Relaxed structures from a DFT study of interstitial He at the 1/2⟨110⟩ 60° dislocation in Al (Fm-3m)

They can include metastable forms and reference structures, such as a clean host or a free molecule. Learned potentials proposed many of the starting structures, and made any amorphous part.

The defect in the dipole's cell (Al630He), relaxed in PBEsol with the first 426 atoms held:
631
Lattice="43.3893 0 -0.7098 1.2841 27.7781 0.7352 0 0 8.5178" pbc="T T T"
Al 42.283 10.453 -0.291
Al 39.009 12.646 -0.262
Al 24.313 5.518 -0.17
Al 40.767 8.048 -0.192
Al 37.442 10.248 -0.186
Al 36.067 0.99 -0.058
Al 37.671 3.33 -0.068
Al 29.294 5.449 -0.14
Al 34.268 5.519 -0.109
Al 39.254 5.678 -0.104
Al 26.018 7.792 -0.125
Al 30.944 7.769 -0.119
Al 21.109 7.94 -0.125
Al 35.867 7.873 -0.133
Al 27.684 10.086 -0.096
Al 32.569 10.109 -0.125
Al 22.811 10.21 -0.08
Al 41.154 1.187 -0.003
Al 42.734 3.523 -0.03
Al 2.209 8.272 0.344
Al 3.698 10.674 0.251
Al 0.896 5.864 0.652
Al 2.873 1.386 0.794
Al 4.491 3.717 0.83
Al 44.328 24.488 0.819
Al 40.845 26.63 0.753
Al 41.233 19.77 0.943
Al 42.745 22.14 0.854
Al 8.019 1.49 0.991
Al 42.991 15.171 1.014
Al 39.718 17.365 1.043
Al 18.273 1.177 1.109
Al 13.153 1.408 1.09
Al 9.747 3.768 1.118
Al 6.125 5.994 1.135
Al 41.42 12.756 1.096
Al 38.171 14.949 1.142
Al 20.053 3.373 1.179
Al 14.944 3.61 1.175
Al 21.814 5.596 1.242
Al 43.195 8.152 1.166
Al 39.868 10.345 1.187
Al 36.594 12.546 1.214
Al 35.153 3.246 1.332
Al 26.805 5.466 1.262
Al 31.78 5.468 1.298
Al 36.758 5.592 1.316
Al 16.768 5.804 1.251
Al 41.759 5.77 1.322
Al 11.492 6.012 1.274
Al 28.48 7.762 1.299
Al 33.406 7.808 1.298
Al 23.559 7.853 1.292
Al 18.676 8.045 1.302
Al 38.322 7.954 1.264
Al 13.914 8.303 1.338
Al 25.244 10.131 1.331
Al 30.127 10.079 1.312
Al 35.008 10.167 1.269
Al 38.609 1.086 1.392
Al 40.196 3.424 1.367
Al 9.278 8.399 1.398
Al 20.391 10.314 1.353
Al 15.6 10.571 1.396
Al 17.28 12.84 1.433
Al 10.841 10.766 1.463
Al 12.485 13.056 1.479
Al 18.94 15.113 1.468
Al 14.131 15.335 1.505
Al 9.285 15.421 1.545
Al 15.8 17.611 1.541
Al 2.543 26.828 1.519
Al 4.59 8.361 1.597
Al 6.091 10.733 1.584
Al 7.673 13.087 1.55
Al 4.438 15.35 1.617
Al 1.169 17.57 1.647
Al 6.042 17.709 1.586
Al 10.927 17.733 1.557
Al 2.744 19.945 1.594
Al 12.593 20.028 1.586
Al 7.667 20.05 1.58
Al 4.342 22.299 1.57
Al 14.298 22.302 1.631
Al 9.317 22.37 1.6
Al 5.97 24.639 1.578
Al 7.621 26.969 1.622
Al 2.851 12.971 1.67
Al 16.026 24.549 1.694
Al 10.992 24.67 1.651
Al 12.698 26.944 1.728
Al 1.298 10.569 1.763
Al 17.784 26.762 1.766
Al 1.9 3.621 2.147
Al 0.314 1.288 2.159
Al 3.465 5.945 2.217
Al 41.802 24.394 2.223
Al 43.389 26.731 2.198
Al 5.437 1.463 2.298
Al 43.678 19.864 2.326
Al 40.24 22.048 2.268
Al 7.12 3.751 2.441
Al 43.83 12.869 2.449
Al 42.132 17.473 2.403
Al 15.714 1.298 2.523
Al 10.59 1.477 2.476
Al 42.283 10.453 2.548
Al 40.58 15.061 2.495
Al 17.508 3.488 2.596
Al 12.357 3.721 2.583
Al 40.767 8.048 2.648
Al 39.009 12.646 2.577
Al 29.294 5.449 2.7
Al 24.312 5.518 2.669
Al 34.268 5.519 2.73
Al 19.304 5.694 2.663
Al 39.254 5.678 2.736
Al 14.176 5.92 2.684
Al 8.78 6.023 2.666
Al 26.018 7.792 2.714
Al 30.943 7.769 2.72
Al 21.109 7.94 2.714
Al 35.867 7.873 2.706
Al 16.274 8.166 2.736
Al 27.684 10.086 2.743
Al 32.569 10.109 2.714
Al 37.442 10.248 2.653
Al 36.067 0.99 2.781
Al 41.154 1.187 2.837
Al 37.671 3.33 2.771
Al 42.734 3.523 2.809
Al 11.592 8.408 2.785
Al 22.811 10.21 2.76
Al 17.988 10.436 2.791
Al 13.221 10.698 2.846
Al 19.672 12.708 2.832
Al 6.946 8.365 2.88
Al 8.466 10.761 2.934
Al 14.886 12.964 2.875
Al 10.078 13.096 2.929
Al 16.541 15.235 2.907
Al 11.711 15.399 2.942
Al 5.264 13.044 3.023
Al 6.861 15.402 2.995
Al 3.602 17.651 3.031
Al 8.484 17.739 2.988
Al 13.367 17.689 2.969
Al 5.204 20.01 3.003
Al 15.051 19.967 3.008
Al 10.131 20.057 3.002
Al 1.852 22.226 2.984
Al 6.83 22.35 3.002
Al 11.806 22.353 3.037
Al 3.457 24.572 2.968
Al 8.481 24.676 3.034
Al 5.082 26.911 2.983
Al 3.698 10.674 3.091
Al 2.017 15.271 3.087
Al 16.796 22.224 3.058
Al 13.506 24.626 3.097
Al 10.161 26.978 3.105
Al 2.209 8.272 3.184
Al 15.237 26.868 3.173
Al 0.896 5.864 3.491
Al 2.873 1.386 3.633
Al 40.845 26.63 3.592
Al 4.491 3.717 3.669
Al 42.745 22.14 3.694
Al 44.328 24.488 3.658
Al 8.019 1.49 3.83
Al 41.233 19.77 3.782
Al 18.273 1.177 3.948
Al 13.153 1.408 3.929
Al 41.42 12.756 3.935
Al 42.991 15.171 3.853
Al 39.718 17.365 3.882
Al 20.053 3.373 4.018
Al 14.944 3.61 4.014
Al 9.747 3.768 3.958
Al 6.125 5.994 3.974
Al 43.195 8.152 4.005
Al 39.868 10.345 4.027
Al 38.171 14.949 3.981
Al 26.805 5.466 4.102
Al 31.78 5.468 4.137
Al 21.814 5.596 4.082
Al 16.768 5.804 4.09
Al 11.492 6.012 4.114
Al 28.48 7.762 4.138
Al 33.406 7.808 4.137
Al 23.559 7.853 4.131
Al 18.676 8.045 4.142
Al 38.322 7.954 4.104
Al 35.008 10.167 4.108
Al 36.594 12.546 4.053
Al 38.609 1.086 4.231
Al 35.153 3.246 4.171
Al 40.196 3.424 4.206
Al 36.758 5.592 4.155
Al 41.759 5.77 4.161
Al 13.914 8.303 4.177
Al 9.278 8.399 4.238
Al 25.244 10.131 4.17
Al 30.127 10.079 4.152
Al 20.391 10.314 4.192
Al 15.6 10.571 4.235
Al 10.841 10.766 4.302
Al 17.28 12.84 4.272
Al 12.485 13.056 4.318
Al 18.94 15.113 4.308
Al 14.131 15.335 4.344
Al 4.59 8.361 4.436
Al 6.091 10.733 4.423
Al 7.673 13.087 4.389
Al 9.285 15.421 4.384
Al 15.8 17.611 4.38
Al 6.042 17.709 4.425
Al 10.927 17.733 4.397
Al 2.744 19.945 4.433
Al 12.593 20.028 4.425
Al 7.667 20.05 4.419
Al 4.342 22.299 4.409
Al 9.317 22.37 4.44
Al 5.97 24.639 4.417
Al 2.543 26.828 4.358
Al 2.851 12.971 4.509
Al 4.438 15.35 4.456
Al 1.169 17.57 4.487
Al 14.298 22.302 4.47
Al 16.026 24.549 4.533
Al 10.992 24.67 4.49
Al 7.621 26.969 4.461
Al 1.298 10.569 4.602
Al 17.784 26.762 4.605
Al 12.698 26.944 4.567
Al 0.314 1.288 4.998
Al 1.9 3.621 4.986
Al 43.389 26.731 5.037
Al 5.437 1.463 5.137
Al 3.465 5.945 5.056
Al 40.24 22.048 5.107
Al 41.802 24.394 5.062
Al 42.132 17.473 5.243
Al 43.678 19.864 5.165
Al 10.59 1.477 5.316
Al 7.12 3.751 5.281
Al 43.83 12.869 5.289
Al 40.58 15.061 5.334
Al 15.714 1.298 5.362
Al 17.508 3.488 5.436
Al 12.357 3.721 5.422
Al 42.283 10.453 5.387
Al 39.009 12.646 5.417
Al 29.294 5.449 5.539
Al 24.312 5.518 5.508
Al 19.304 5.694 5.502
Al 14.176 5.92 5.523
Al 8.78 6.023 5.506
Al 35.867 7.873 5.545
Al 40.767 8.048 5.487
Al 37.442 10.248 5.493
Al 36.067 0.99 5.62
Al 37.671 3.33 5.61
Al 42.734 3.523 5.648
Al 34.268 5.519 5.57
Al 39.254 5.678 5.575
Al 26.018 7.792 5.553
Al 30.944 7.769 5.56
Al 21.109 7.94 5.553
Al 16.274 8.166 5.576
Al 11.592 8.408 5.624
Al 27.684 10.086 5.582
Al 32.569 10.109 5.554
Al 22.811 10.21 5.599
Al 17.988 10.436 5.63
Al 41.154 1.187 5.676
Al 6.946 8.365 5.72
Al 13.221 10.698 5.685
Al 19.672 12.708 5.671
Al 14.886 12.964 5.714
Al 16.541 15.235 5.746
Al 8.466 10.761 5.773
Al 10.078 13.096 5.768
Al 6.861 15.402 5.835
Al 11.711 15.399 5.781
Al 8.484 17.739 5.827
Al 13.367 17.689 5.809
Al 5.204 20.01 5.842
Al 15.051 19.967 5.847
Al 10.131 20.057 5.841
Al 1.852 22.226 5.823
Al 6.83 22.35 5.841
Al 3.457 24.572 5.807
Al 5.082 26.911 5.823
Al 3.698 10.674 5.93
Al 5.264 13.044 5.863
Al 2.017 15.271 5.926
Al 3.602 17.651 5.871
Al 16.796 22.224 5.897
Al 11.806 22.353 5.877
Al 13.506 24.626 5.936
Al 8.481 24.676 5.873
Al 10.161 26.978 5.945
Al 2.209 8.272 6.023
Al 15.237 26.868 6.012
Al 0.896 5.864 6.33
Al 40.845 26.63 6.432
Al 2.873 1.386 6.472
Al 4.491 3.717 6.508
Al 42.745 22.14 6.533
Al 44.328 24.488 6.497
Al 41.233 19.77 6.622
Al 8.019 1.49 6.669
Al 42.991 15.171 6.692
Al 39.718 17.365 6.722
Al 18.273 1.177 6.787
Al 13.153 1.408 6.769
Al 9.747 3.768 6.797
Al 6.125 5.994 6.814
Al 43.195 8.152 6.845
Al 41.42 12.756 6.775
Al 38.171 14.949 6.82
Al 20.053 3.373 6.858
Al 14.944 3.61 6.853
Al 26.805 5.466 6.941
Al 21.814 5.596 6.921
Al 16.768 5.804 6.929
Al 38.322 7.954 6.943
Al 35.008 10.167 6.948
Al 39.868 10.345 6.866
Al 36.594 12.546 6.893
Al 35.153 3.246 7.01
Al 40.196 3.424 7.046
Al 31.78 5.468 6.976
Al 36.758 5.592 6.995
Al 41.759 5.77 7
Al 11.493 6.012 6.953
Al 28.48 7.762 6.977
Al 33.406 7.808 6.976
Al 23.559 7.853 6.971
Al 18.676 8.045 6.981
Al 13.914 8.303 7.016
Al 25.244 10.131 7.01
Al 30.127 10.079 6.991
Al 20.391 10.314 7.032
Al 38.609 1.086 7.071
Al 9.278 8.399 7.077
Al 15.6 10.571 7.074
Al 10.841 10.766 7.142
Al 17.28 12.84 7.112
Al 18.94 15.113 7.147
Al 7.673 13.087 7.228
Al 12.485 13.056 7.157
Al 14.131 15.335 7.183
Al 9.285 15.421 7.223
Al 15.8 17.611 7.219
Al 10.927 17.733 7.236
Al 4.342 22.299 7.248
Al 2.543 26.828 7.197
Al 4.59 8.361 7.275
Al 6.091 10.733 7.262
Al 2.851 12.971 7.348
Al 4.438 15.35 7.295
Al 1.169 17.57 7.326
Al 6.042 17.709 7.265
Al 2.744 19.945 7.273
Al 12.593 20.028 7.264
Al 7.667 20.05 7.258
Al 14.298 22.302 7.31
Al 9.317 22.37 7.279
Al 5.97 24.639 7.256
Al 10.992 24.67 7.33
Al 7.621 26.969 7.301
Al 1.298 10.569 7.442
Al 16.026 24.549 7.372
Al 17.784 26.762 7.445
Al 12.698 26.944 7.406
Al 0.314 1.288 7.838
Al 1.9 3.621 7.826
Al 3.465 5.945 7.895
Al 40.24 22.048 7.947
Al 41.802 24.394 7.901
Al 43.389 26.731 7.876
Al 5.437 1.463 7.977
Al 43.678 19.864 8.005
Al 7.12 3.751 8.12
Al 43.83 12.869 8.128
Al 42.132 17.473 8.082
Al 15.714 1.298 8.202
Al 10.59 1.477 8.155
Al 40.58 15.061 8.174
Al 17.508 3.488 8.275
Al 12.357 3.721 8.262
Al 19.304 5.694 8.341
Al 8.78 6.023 8.345
Al 14.176 5.92 8.362
Al 16.274 8.166 8.415
Al 11.592 8.408 8.464
Al 17.988 10.436 8.47
Al 13.221 10.698 8.524
Al 19.672 12.708 8.511
Al 6.946 8.365 8.559
Al 8.466 10.761 8.613
Al 14.886 12.964 8.553
Al 10.078 13.096 8.607
Al 16.541 15.235 8.586
Al 11.711 15.399 8.621
Al 13.367 17.689 8.648
Al 3.457 24.572 8.647
Al 5.264 13.044 8.702
Al 6.861 15.402 8.674
Al 3.602 17.651 8.71
Al 8.484 17.739 8.667
Al 5.204 20.01 8.681
Al 15.051 19.967 8.687
Al 10.131 20.057 8.68
Al 1.852 22.226 8.663
Al 16.796 22.224 8.737
Al 6.83 22.35 8.681
Al 11.806 22.353 8.716
Al 8.481 24.676 8.713
Al 5.082 26.911 8.662
Al 2.017 15.271 8.766
Al 13.506 24.626 8.776
Al 10.161 26.978 8.784
Al 15.237 26.868 8.852
Al 20.829 1.063 -0.303
Al 25.925 0.85 -0.238
Al 27.622 3.135 -0.171
Al 22.591 3.269 -0.228
Al 34.175 12.464 -0.162
Al 31.002 0.863 -0.124
Al 32.637 3.186 -0.107
Al 29.325 12.394 -0.091
Al 30.938 14.726 -0.105
Al 24.48 12.484 -0.047
Al 26.311 21.712 0.313
Al 23.633 24.218 0.286
Al 29.015 24.063 0.442
Al 25.465 26.385 0.386
Al 32.72 21.827 0.56
Al 30.644 26.326 0.556
Al 34.219 24.141 0.704
Al 35.771 26.455 0.695
Al 37.751 21.956 0.837
Al 39.284 24.301 0.787
Al 23.384 0.947 1.137
Al 36.406 19.556 1.079
Al 28.459 0.818 1.242
Al 25.114 3.183 1.217
Al 34.918 17.144 1.182
Al 33.539 0.921 1.339
Al 30.124 3.142 1.284
Al 31.75 12.414 1.298
Al 33.352 14.764 1.262
Al 30.142 17.047 1.341
Al 31.693 19.409 1.349
Al 26.899 12.418 1.352
Al 22.07 12.583 1.392
Al 28.534 14.713 1.356
Al 23.725 14.854 1.42
Al 25.383 17.124 1.44
Al 20.611 17.374 1.505
Al 27.049 19.396 1.463
Al 22.3 19.638 1.556
Al 17.491 19.875 1.583
Al 19.256 22.127 1.639
Al 30.057 21.796 1.678
Al 24.072 21.895 1.693
Al 26.256 24.067 1.73
Al 21.072 24.351 1.703
Al 22.888 26.534 1.78
Al 28.036 26.308 1.873
Al 31.611 24.082 2.022
Al 33.213 26.377 2.061
Al 38.313 26.537 2.149
Al 35.22 21.879 2.178
Al 36.754 24.21 2.182
Al 38.809 19.66 2.411
Al 20.829 1.066 2.536
Al 37.316 17.246 2.521
Al 25.931 0.848 2.607
Al 22.593 3.269 2.613
Al 35.765 14.842 2.618
Al 34.029 19.454 2.635
Al 30.993 0.852 2.716
Al 27.621 3.138 2.669
Al 32.638 3.184 2.733
Al 29.325 12.395 2.75
Al 34.176 12.462 2.677
Al 30.939 14.726 2.736
Al 32.525 17.072 2.685
Al 24.479 12.483 2.793
Al 26.126 14.761 2.811
Al 27.77 17.045 2.814
Al 21.331 14.977 2.865
Al 23.002 17.248 2.896
Al 18.211 17.499 2.945
Al 29.342 19.438 2.858
Al 24.695 19.524 2.931
Al 19.906 19.763 2.993
Al 27.266 21.788 2.97
Al 21.687 22.022 3.075
Al 23.628 24.237 3.135
Al 18.546 24.457 3.122
Al 25.462 26.407 3.223
Al 20.332 26.657 3.193
Al 28.92 24.034 3.26
Al 32.591 21.822 3.372
Al 30.628 26.303 3.406
Al 34.183 24.113 3.546
Al 35.76 26.445 3.535
Al 39.285 24.3 3.626
Al 37.76 21.951 3.668
Al 36.417 19.541 3.909
Al 23.386 0.943 3.981
Al 34.922 17.131 4.014
Al 28.455 0.813 4.082
Al 30.124 3.139 4.122
Al 25.113 3.184 4.056
Al 31.749 12.412 4.137
Al 33.353 14.759 4.097
Al 33.529 0.914 4.175
Al 26.9 12.42 4.193
Al 22.069 12.582 4.231
Al 28.533 14.718 4.198
Al 30.138 17.057 4.18
Al 31.665 19.414 4.204
Al 23.724 14.854 4.258
Al 25.382 17.121 4.277
Al 20.615 17.378 4.342
Al 27.026 19.387 4.297
Al 22.317 19.648 4.388
Al 17.488 19.872 4.423
Al 24.289 21.902 4.44
Al 29.883 21.788 4.528
Al 19.246 22.128 4.481
Al 26.226 24.081 4.53
Al 21.073 24.355 4.543
Al 22.886 26.541 4.623
Al 28.04 26.279 4.728
Al 31.569 24.014 4.874
Al 33.192 26.358 4.899
Al 35.274 21.861 4.995
Al 36.763 24.211 5.014
Al 38.315 26.539 4.986
Al 38.811 19.66 5.251
Al 25.925 0.847 5.442
Al 20.832 1.064 5.378
Al 37.316 17.248 5.362
Al 27.62 3.137 5.507
Al 22.591 3.269 5.452
Al 34.176 12.464 5.516
Al 35.764 14.842 5.459
Al 32.529 17.05 5.515
Al 34.055 19.418 5.45
Al 30.984 0.844 5.55
Al 32.634 3.181 5.571
Al 29.325 12.392 5.589
Al 24.481 12.484 5.631
Al 30.938 14.721 5.572
Al 26.127 14.765 5.65
Al 21.33 14.977 5.703
Al 27.767 17.057 5.656
Al 23 17.246 5.735
Al 29.329 19.453 5.738
Al 18.212 17.501 5.783
Al 24.686 19.512 5.768
Al 19.912 19.766 5.827
Al 26.768 21.738 5.771
Al 21.73 22.019 5.869
Al 23.632 24.229 5.961
Al 18.547 24.458 5.961
Al 20.331 26.658 6.034
Al 28.879 23.921 6.116
Al 25.469 26.385 6.068
Al 32.803 21.791 6.196
Al 30.598 26.27 6.237
Al 34.234 24.137 6.371
Al 35.774 26.456 6.369
Al 37.76 21.954 6.512
Al 39.285 24.301 6.466
Al 23.385 0.941 6.819
Al 36.415 19.549 6.752
Al 28.457 0.814 6.915
Al 25.113 3.182 6.895
Al 33.352 14.761 6.939
Al 34.921 17.134 6.859
Al 33.543 0.928 7.014
Al 30.125 3.139 6.961
Al 26.899 12.418 7.031
Al 31.75 12.413 6.977
Al 28.531 14.715 7.035
Al 30.139 17.044 7.015
Al 31.722 19.354 6.999
Al 22.07 12.583 7.07
Al 23.724 14.853 7.096
Al 25.379 17.124 7.118
Al 20.61 17.374 7.182
Al 27.01 19.392 7.169
Al 22.303 19.64 7.223
Al 17.491 19.874 7.262
Al 30.396 21.764 7.35
Al 24.14 21.876 7.251
Al 19.259 22.126 7.312
Al 26.254 24.048 7.402
Al 21.074 24.349 7.379
Al 22.891 26.531 7.462
Al 28.034 26.295 7.552
Al 31.7 24.109 7.702
Al 33.234 26.399 7.734
Al 38.313 26.538 7.827
He 28.243 21.787 7.928
Al 35.255 21.872 7.853
Al 36.757 24.211 7.857
Al 38.807 19.664 8.092
Al 37.314 17.25 8.202
Al 35.763 14.844 8.299
Al 34.045 19.444 8.301
Al 32.53 17.055 8.366
Al 26.124 14.763 8.489
Al 21.33 14.973 8.542
Al 27.764 17.039 8.496
Al 29.384 19.4 8.527
Al 22.992 17.233 8.572
Al 18.212 17.5 8.623
Al 24.648 19.487 8.622
Al 19.915 19.767 8.669
Al 21.71 22.018 8.724
Al 18.548 24.455 8.801
Al 20.329 26.656 8.871

The defect in the perfect supercell (Al243He), relaxed in PBEsol with the first 27 atoms held:
244
Lattice="22.1298 0 1.4196 12.2943 20.8642 1.4196 0 0 8.5178" pbc="T T T"
Al 9.016 9.273 1.42
Al 6.557 9.273 2.839
Al 13.114 11.591 2.839
Al 27.867 11.591 2.839
Al 19.671 13.91 2.839
Al 24.589 13.91 2.839
Al 21.31 16.228 2.839
Al 9.016 9.273 4.259
Al 25.408 11.591 4.259
Al 22.13 13.91 4.259
Al 6.557 9.273 5.679
Al 13.114 11.591 5.679
Al 27.867 11.591 5.679
Al 19.671 13.91 5.679
Al 24.589 13.91 5.679
Al 21.31 16.228 5.679
Al 9.016 9.273 7.098
Al 25.408 11.591 7.098
Al 22.13 13.91 7.098
Al 6.557 9.273 8.518
Al 13.114 11.591 8.518
Al 27.867 11.591 8.518
Al 19.671 13.91 8.518
Al 24.589 13.91 8.518
Al 21.31 16.228 8.518
Al 25.408 11.591 9.937
Al 22.13 13.91 9.937
Al 7.382 -0.001 1.421
Al 12.29 0 1.419
Al 17.231 0.007 1.42
He 20.49 1.16 1.425
Al 4.109 2.324 1.416
Al 9.018 2.32 1.419
Al 13.918 2.322 1.419
Al 18.674 2.443 1.418
Al 5.744 4.639 1.42
Al 10.654 4.639 1.419
Al 15.555 4.649 1.419
Al 7.38 6.957 1.419
Al 12.29 6.959 1.42
Al 17.204 6.967 1.419
Al 13.933 9.276 1.419
Al 10.655 11.589 1.42
Al 15.572 11.593 1.42
Al 12.293 13.908 1.42
Al 13.941 16.218 1.421
Al 4.934 0.001 2.847
Al 9.834 -0.001 2.839
Al 6.567 2.32 2.837
Al 11.469 2.32 2.84
Al 8.2 4.639 2.839
Al 13.106 4.643 2.841
Al 3.296 4.65 2.842
Al 22.986 4.687 2.845
Al 4.924 6.961 2.84
Al 9.836 6.957 2.839
Al 14.745 6.963 2.841
Al 19.672 6.965 2.835
Al 24.603 6.976 2.839
Al 11.475 9.274 2.84
Al 16.39 9.279 2.84
Al 21.311 9.281 2.84
Al 26.231 9.279 2.84
Al 8.196 11.588 2.837
Al 18.031 11.596 2.839
Al 22.95 11.596 2.838
Al 9.834 13.904 2.839
Al 14.755 13.907 2.841
Al 29.504 13.902 2.838
Al 11.474 16.218 2.835
Al 16.4 16.222 2.841
Al 26.222 16.225 2.839
Al 31.146 16.218 2.838
Al 18.04 18.542 2.841
Al 22.946 18.546 2.839
Al 27.856 18.546 2.838
Al 32.784 18.57 2.839
Al 1.689 2.332 2.86
Al 16.343 2.323 2.859
Al 18.011 4.679 2.86
Al 13.136 18.506 2.861
Al 14.802 20.861 2.861
Al 21.405 2.452 2.971
Al 22.116 0.015 4.232
Al 18.867 2.307 4.229
Al 7.386 0.001 4.259
Al 12.284 -0.001 4.256
Al 4.128 2.322 4.26
Al 9.016 2.321 4.259
Al 13.916 2.319 4.266
Al 5.748 4.643 4.26
Al 10.652 4.638 4.26
Al 15.561 4.646 4.264
Al 20.489 4.686 4.279
Al 7.381 6.958 4.259
Al 12.29 6.958 4.258
Al 17.204 6.969 4.266
Al 22.137 6.976 4.261
Al 13.931 9.277 4.26
Al 18.848 9.284 4.256
Al 23.773 9.283 4.26
Al 10.655 11.589 4.259
Al 15.572 11.593 4.259
Al 20.491 11.596 4.259
Al 12.296 13.901 4.257
Al 17.213 13.908 4.26
Al 27.043 13.903 4.258
Al 13.941 16.214 4.267
Al 18.855 16.226 4.258
Al 23.766 16.226 4.258
Al 28.672 16.209 4.256
Al 15.586 18.539 4.264
Al 20.493 18.546 4.26
Al 25.401 18.543 4.259
Al 30.29 18.498 4.261
Al 27.038 20.859 4.253
Al 31.871 20.732 4.39
Al 4.935 0 5.671
Al 9.835 -0.001 5.679
Al 1.687 2.335 5.662
Al 6.567 2.32 5.682
Al 11.465 2.319 5.679
Al 16.399 2.324 5.678
Al 21.321 2.334 5.68
Al 8.199 4.641 5.679
Al 13.106 4.641 5.679
Al 18.028 4.628 5.677
Al 3.294 4.65 5.678
Al 22.969 4.66 5.68
Al 4.924 6.961 5.679
Al 9.836 6.955 5.68
Al 14.745 6.964 5.678
Al 19.662 6.983 5.679
Al 24.6 6.969 5.679
Al 11.474 9.275 5.679
Al 16.389 9.283 5.679
Al 21.31 9.285 5.679
Al 26.233 9.279 5.678
Al 8.191 11.584 5.679
Al 18.031 11.594 5.679
Al 22.954 11.599 5.678
Al 9.835 13.899 5.678
Al 14.756 13.902 5.679
Al 29.501 13.9 5.678
Al 11.483 16.202 5.678
Al 16.401 16.221 5.679
Al 26.222 16.222 5.678
Al 31.14 16.209 5.678
Al 18.04 18.543 5.678
Al 22.947 18.543 5.679
Al 27.851 18.533 5.679
Al 32.787 18.498 5.698
Al 13.118 18.556 5.679
Al 29.458 20.849 5.696
Al 14.747 20.86 5.679
Al 7.383 0 7.098
Al 12.284 -0.001 7.101
Al 22.115 0.012 7.126
Al 4.108 2.325 7.104
Al 9.017 2.321 7.099
Al 13.917 2.319 7.091
Al 18.864 2.305 7.124
Al 5.744 4.64 7.099
Al 10.653 4.638 7.098
Al 15.56 4.646 7.093
Al 20.489 4.685 7.08
Al 7.38 6.957 7.1
Al 12.292 6.958 7.099
Al 17.204 6.97 7.091
Al 22.134 6.974 7.099
Al 13.932 9.277 7.098
Al 18.849 9.284 7.1
Al 23.774 9.283 7.099
Al 10.654 11.589 7.099
Al 15.573 11.593 7.099
Al 20.491 11.595 7.098
Al 12.297 13.902 7.101
Al 17.214 13.908 7.098
Al 27.042 13.904 7.099
Al 13.941 16.215 7.091
Al 18.855 16.226 7.099
Al 23.765 16.225 7.098
Al 28.675 16.214 7.098
Al 15.585 18.539 7.093
Al 20.494 18.546 7.097
Al 25.397 18.541 7.098
Al 30.306 18.524 7.097
Al 27.017 20.861 7.098
Al 31.955 20.85 7.097
Al 21.402 2.449 8.388
Al 9.834 0 8.518
Al 1.621 2.313 8.518
Al 6.562 2.32 8.519
Al 11.47 2.32 8.517
Al 16.343 2.323 8.496
Al 3.29 4.638 8.519
Al 8.2 4.638 8.518
Al 13.106 4.642 8.516
Al 18.009 4.679 8.496
Al 22.984 4.685 8.516
Al 4.923 6.958 8.518
Al 9.837 6.957 8.518
Al 14.746 6.963 8.517
Al 19.671 6.966 8.522
Al 24.603 6.974 8.521
Al 11.475 9.274 8.518
Al 16.391 9.279 8.517
Al 21.311 9.28 8.518
Al 26.232 9.279 8.519
Al 8.195 11.588 8.519
Al 18.031 11.595 8.518
Al 22.95 11.596 8.52
Al 9.834 13.903 8.518
Al 14.755 13.907 8.517
Al 29.502 13.9 8.517
Al 11.473 16.219 8.522
Al 16.401 16.223 8.517
Al 26.222 16.223 8.517
Al 31.138 16.208 8.517
Al 13.135 18.506 8.497
Al 18.04 18.541 8.517
Al 22.946 18.545 8.518
Al 27.85 18.534 8.516
Al 32.786 18.499 8.498
Al 14.802 20.862 8.498
Al 29.457 20.852 8.498
Al 31.872 20.734 9.807
Al 20.491 4.614 9.938
Al 22.129 6.966 9.938
Al 18.851 9.277 9.937
Al 23.771 9.281 9.939
Al 20.49 11.595 9.937
Al 17.212 13.91 9.938
Al 27.044 13.903 9.937
Al 18.857 16.225 9.938
Al 23.767 16.227 9.938
Al 28.672 16.208 9.938
Al 15.591 18.536 9.938
Al 20.492 18.545 9.938
Al 25.401 18.544 9.937
Al 30.29 18.498 9.932
Al 12.472 20.741 9.937
Al 17.228 20.862 9.939
Al 27.037 20.86 9.942
